Relaxed structures from a DFT study of the reaction AlCl3(g) + H* → AlCl2* + HCl(g) (exchange with a surface group; the molecule's Cl atom bonds to the surface group's H atom, and the rest of the molecule stays on the surface) at a surface N adatom on H-covered AlN(0001)-2×2 with N adatoms

They can include metastable forms and reference structures, such as a clean host or a free molecule. Learned potentials proposed many of the starting structures, and made any amorphous part.

A slab (Al49B3Cl3F9H15N51), relaxed in r2SCAN+rVV10 with the first 45 atoms held:
130
Lattice="10.7519 0 0 -5.3759 9.3114 0 0 0 27.5" pbc="T T F"
F 3.006 1.156 6
F 8.248 2.026 6
F -0.502 3.026 6
F -2.37 4.259 6
F 2.872 5.129 6
F 4.874 6.13 6
F 3.006 7.363 6
F -2.504 8.233 6
F -0.502 9.234 6
B 3.584 0 6.457
B -1.792 3.104 6.457
B 3.584 6.208 6.457
H 8.96 0 6.987
H 0.896 1.552 6.987
H 6.272 1.552 6.987
H 3.584 3.104 6.987
H 0.896 4.656 6.987
H 6.272 4.656 6.987
H -1.792 6.208 6.987
H -4.48 7.76 6.987
H 0.896 7.76 6.987
N 3.584 0 7.997
N 8.96 0 7.997
N 0.896 1.552 7.997
N 6.272 1.552 7.997
N -1.792 3.104 7.997
N 3.584 3.104 7.997
N 0.896 4.656 7.997
N 6.272 4.656 7.997
N -1.792 6.208 7.997
N 3.584 6.208 7.997
N -4.48 7.76 7.997
N 0.896 7.76 7.997
Al 1.792 0 8.585
Al 7.168 0 8.585
Al -0.896 1.552 8.585
Al 4.48 1.552 8.585
Al 1.792 3.104 8.585
Al 7.168 3.104 8.585
Al -0.896 4.656 8.585
Al 4.48 4.656 8.585
Al -3.584 6.208 8.585
Al 1.792 6.208 8.585
Al -0.896 7.76 8.585
Al 4.48 7.76 8.585
N 7.177 0.004 10.459
N -0.894 1.549 10.47
N 4.48 1.565 10.468
N 1.8 3.116 10.482
N 7.165 3.105 10.469
N 4.468 4.648 10.489
N -0.886 4.658 10.463
N -3.586 6.211 10.463
N 1.789 6.2 10.475
N -0.9 7.747 10.466
N 4.485 7.759 10.463
N -3.595 9.307 10.469
Al 3.584 0.003 11.059
Al 0.897 1.555 11.073
Al 6.268 1.555 11.079
Al -1.785 3.114 11.087
Al 3.59 3.095 11.13
Al 0.882 4.666 11.12
Al 6.266 4.655 11.073
Al -1.79 6.186 11.089
Al 3.583 6.223 11.102
Al 0.897 7.756 11.059
Al 6.258 7.761 11.107
Al 3.604 9.3 11.09
N 3.591 0.002 12.938
N 6.269 1.546 12.949
N 0.905 1.567 12.929
N 6.257 4.658 12.929
N 0.894 7.767 12.907
N -1.785 3.121 12.981
N 0.87 4.676 13.023
N -1.795 6.163 12.962
N 3.58 6.242 13.013
N 6.256 7.762 12.992
N 3.623 9.291 12.963
N 3.597 3.08 13.068
Al -0.882 1.552 13.548
Al 7.156 3.11 13.55
Al -0.902 7.734 13.496
Al 1.819 9.303 13.503
Al 1.797 0.016 13.551
Al 4.522 1.478 13.639
Al 1.751 3.11 13.572
Al 4.496 4.697 13.566
Al 7.163 6.195 13.554
Al 1.768 6.254 13.602
Al -0.917 4.651 13.729
Al 4.493 7.775 13.73
N -0.909 7.707 15.314
N 1.844 9.296 15.321
N 1.809 0.057 15.392
N -0.839 1.556 15.387
N 7.115 3.122 15.39
N 7.138 6.161 15.391
N 1.785 3.128 15.46
N 4.464 4.677 15.455
N 1.718 6.338 15.472
N 4.524 1.48 15.671
Al 3.598 3.084 15.717
N -0.915 4.635 15.775
N 4.51 7.767 15.777
Al 0.802 7.921 15.982
Al 0.902 1.552 16.054
Al 8.855 2.936 16.139
Al 6.268 4.651 16.054
Al -4.278 7.769 16.14
Al 8.893 0.153 16.166
Al 6.481 1.492 16.164
Al 1.029 4.725 16.195
Al 3.46 6.128 16.195
Al -1.888 6.343 16.165
Al -1.837 9.101 16.167
N 8.079 1.566 17.314
N -2.702 7.754 17.315
H 0.289 8.79 17.338
N 2.48 5.02 17.558
H 0.894 1.561 17.674
H 6.263 4.652 17.674
H 2.942 4.222 18.001
H 8.081 1.533 18.326
H -2.674 7.734 18.326
Cl -0.236 6.125 18.714
Cl 2.866 7.928 18.711
Al 1.918 5.989 19.036
Cl 2.4 5.16 20.898

A slab (Al49B3Cl3F9H15N51), relaxed in r2SCAN+rVV10 with the first 45 atoms held:
130
Lattice="10.7519 0 0 -5.3759 9.3114 0 0 0 27.5" pbc="T T F"
F 3.006 1.156 6
F 8.248 2.026 6
F -0.502 3.026 6
F -2.37 4.259 6
F 2.872 5.129 6
F 4.874 6.13 6
F 3.006 7.363 6
F -2.504 8.233 6
F -0.502 9.234 6
B 3.584 0 6.457
B -1.792 3.104 6.457
B 3.584 6.208 6.457
H 8.96 0 6.987
H 0.896 1.552 6.987
H 6.272 1.552 6.987
H 3.584 3.104 6.987
H 0.896 4.656 6.987
H 6.272 4.656 6.987
H -1.792 6.208 6.987
H -4.48 7.76 6.987
H 0.896 7.76 6.987
N 3.584 0 7.997
N 8.96 0 7.997
N 0.896 1.552 7.997
N 6.272 1.552 7.997
N -1.792 3.104 7.997
N 3.584 3.104 7.997
N 0.896 4.656 7.997
N 6.272 4.656 7.997
N -1.792 6.208 7.997
N 3.584 6.208 7.997
N -4.48 7.76 7.997
N 0.896 7.76 7.997
Al 1.792 0 8.585
Al 7.168 0 8.585
Al -0.896 1.552 8.585
Al 4.48 1.552 8.585
Al 1.792 3.104 8.585
Al 7.168 3.104 8.585
Al -0.896 4.656 8.585
Al 4.48 4.656 8.585
Al -3.584 6.208 8.585
Al 1.792 6.208 8.585
Al -0.896 7.76 8.585
Al 4.48 7.76 8.585
N 7.171 0.009 10.467
N 9.85 1.547 10.474
N 4.486 1.557 10.462
N 1.796 3.11 10.464
N 7.163 3.098 10.477
N 4.479 4.649 10.479
N -0.892 4.66 10.462
N -3.581 6.211 10.472
N 1.787 6.201 10.472
N -0.899 7.753 10.471
N 4.483 7.768 10.461
N -3.588 9.306 10.471
Al 3.591 0.011 11.083
Al 0.894 1.552 11.064
Al 6.258 1.555 11.109
Al -1.787 3.116 11.09
Al 3.591 3.087 11.099
Al 0.882 4.656 11.102
Al 6.273 4.651 11.077
Al -1.778 6.195 11.099
Al 3.589 6.221 11.078
Al 0.895 7.76 11.064
Al 6.256 7.764 11.097
Al 3.591 9.302 11.105
N 0.895 1.556 12.913
N 6.276 4.654 12.945
N 0.897 7.765 12.913
N 3.598 0.021 12.976
N 6.249 1.556 13.001
N -1.783 3.128 12.99
N 3.593 3.074 12.983
N 0.873 4.654 12.987
N -1.771 6.185 12.983
N 3.595 6.234 12.973
N 6.246 7.762 12.983
N 3.596 9.29 12.993
Al 1.788 0.017 13.535
Al -0.882 1.556 13.547
Al 1.785 3.091 13.547
Al 4.469 4.653 13.516
Al -3.574 6.215 13.522
Al 1.784 6.222 13.536
Al -0.881 7.762 13.541
Al 7.171 3.103 13.567
Al 1.784 9.3 13.553
Al 4.477 1.545 13.727
Al -0.89 4.654 13.727
Al 4.48 7.759 13.712
N 1.773 0.034 15.375
N -0.861 1.559 15.384
N 1.779 3.073 15.388
N 7.146 3.145 15.447
N 4.49 4.652 15.366
N 1.776 6.243 15.376
N 7.169 6.197 15.37
N -0.862 7.758 15.383
N 1.771 9.284 15.39
N 4.475 1.543 15.8
N -0.883 4.657 15.801
Al 6.251 4.693 15.82
N 4.486 7.752 15.821
Al 0.896 1.554 16.016
Al 0.894 7.761 16.016
Al 8.872 0.158 16.147
Al 1.086 4.66 16.138
Al 3.479 6.054 16.148
Al -4.292 7.776 16.147
Al -1.887 9.15 16.138
Al 6.452 1.536 16.206
Al 8.887 2.941 16.205
Al 3.488 3.249 16.165
Al -1.866 6.365 16.165
N 8.097 1.503 17.332
N 2.699 4.666 17.327
N -2.697 7.758 17.327
H 6.016 5.099 17.48
H 0.905 1.555 17.643
H 0.882 7.748 17.643
H 8.093 1.511 18.343
H 2.682 4.66 18.341
H -2.684 7.769 18.34
Cl 5.353 2.631 18.924
Cl -2.271 4.444 18.934
Al 6.339 4.536 18.975
Cl 5.515 5.946 20.286

A slab (Al49B3Cl2F9H14N51), relaxed in r2SCAN+rVV10 with the first 45 atoms held:
128
Lattice="10.7519 0 0 -5.3759 9.3114 0 0 0 27.5" pbc="T T F"
F 3.006 1.156 6
F 8.248 2.026 6
F -0.502 3.026 6
F -2.37 4.259 6
F 2.872 5.129 6
F 4.874 6.13 6
F 3.006 7.363 6
F -2.504 8.233 6
F -0.502 9.234 6
B 3.584 0 6.457
B -1.792 3.104 6.457
B 3.584 6.208 6.457
H 8.96 0 6.987
H 0.896 1.552 6.987
H 6.272 1.552 6.987
H 3.584 3.104 6.987
H 0.896 4.656 6.987
H 6.272 4.656 6.987
H -1.792 6.208 6.987
H -4.48 7.76 6.987
H 0.896 7.76 6.987
N 3.584 0 7.997
N 8.96 0 7.997
N 0.896 1.552 7.997
N 6.272 1.552 7.997
N -1.792 3.104 7.997
N 3.584 3.104 7.997
N 0.896 4.656 7.997
N 6.272 4.656 7.997
N -1.792 6.208 7.997
N 3.584 6.208 7.997
N -4.48 7.76 7.997
N 0.896 7.76 7.997
Al 1.792 0 8.585
Al 7.168 0 8.585
Al -0.896 1.552 8.585
Al 4.48 1.552 8.585
Al 1.792 3.104 8.585
Al 7.168 3.104 8.585
Al -0.896 4.656 8.585
Al 4.48 4.656 8.585
Al -3.584 6.208 8.585
Al 1.792 6.208 8.585
Al -0.896 7.76 8.585
Al 4.48 7.76 8.585
N 7.171 0.006 10.467
N 9.851 1.548 10.477
N 4.487 1.556 10.461
N 1.791 3.11 10.463
N 7.167 3.096 10.472
N 4.478 4.649 10.478
N -0.893 4.662 10.467
N -3.578 6.215 10.466
N 1.784 6.201 10.471
N -0.9 7.75 10.474
N 4.486 7.77 10.461
N -3.589 9.306 10.474
Al 3.59 0.009 11.081
Al 0.894 1.551 11.068
Al 6.261 1.555 11.106
Al -1.786 3.117 11.095
Al 3.586 3.085 11.092
Al 0.88 4.657 11.106
Al 6.281 4.654 11.061
Al -1.782 6.194 11.11
Al 3.585 6.226 11.074
Al 0.895 7.759 11.068
Al 6.259 7.76 11.104
Al 3.592 9.302 11.104
N 0.895 1.555 12.921
N 6.288 4.658 12.913
N 0.897 7.763 12.921
N 3.597 0.018 12.973
N 6.256 1.558 12.995
N -1.781 3.132 12.999
N 3.585 3.07 12.972
N 0.871 4.655 12.996
N -1.777 6.182 13.003
N 3.589 6.242 12.965
N 6.252 7.756 12.994
N 3.596 9.292 12.991
Al 1.789 0.015 13.542
Al -0.885 1.555 13.548
Al 4.487 4.656 13.465
Al 1.782 6.221 13.547
Al -0.883 7.763 13.544
Al 1.78 3.093 13.555
Al 7.164 3.119 13.566
Al 7.167 6.198 13.557
Al 1.787 9.301 13.555
Al 4.483 1.543 13.706
Al -0.887 4.656 13.739
Al 4.483 7.764 13.708
N 4.507 4.652 15.281
N 1.775 0.036 15.384
N -0.869 1.556 15.387
N 1.769 3.074 15.407
N 7.141 3.159 15.437
N 1.772 6.241 15.397
N 7.151 6.171 15.419
N -0.864 7.761 15.384
N 1.774 9.284 15.396
N 4.485 1.545 15.756
N 4.488 7.76 15.804
N -0.875 4.659 15.874
Al 6.211 4.674 15.931
Al 0.886 1.549 16.031
Al 0.89 7.764 16.029
Al 3.512 3.246 16.07
Al 3.508 6.05 16.076
Al -1.882 9.159 16.141
Al 8.866 0.163 16.156
Al 6.447 1.547 16.175
Al 8.88 2.944 16.181
Al 1.152 4.66 16.211
Al -1.867 6.375 16.173
Al -4.291 7.775 16.162
N 8.068 1.551 17.343
N 2.863 4.666 17.329
N -2.686 7.767 17.337
H 5.74 4.789 17.62
H 0.852 1.529 17.652
H 0.859 7.763 17.651
H -2.684 7.803 18.35
H 8.049 1.528 18.356
Al 4.138 4.547 18.598
Cl 4.622 2.507 19.093
Cl 4.433 6.048 20.043
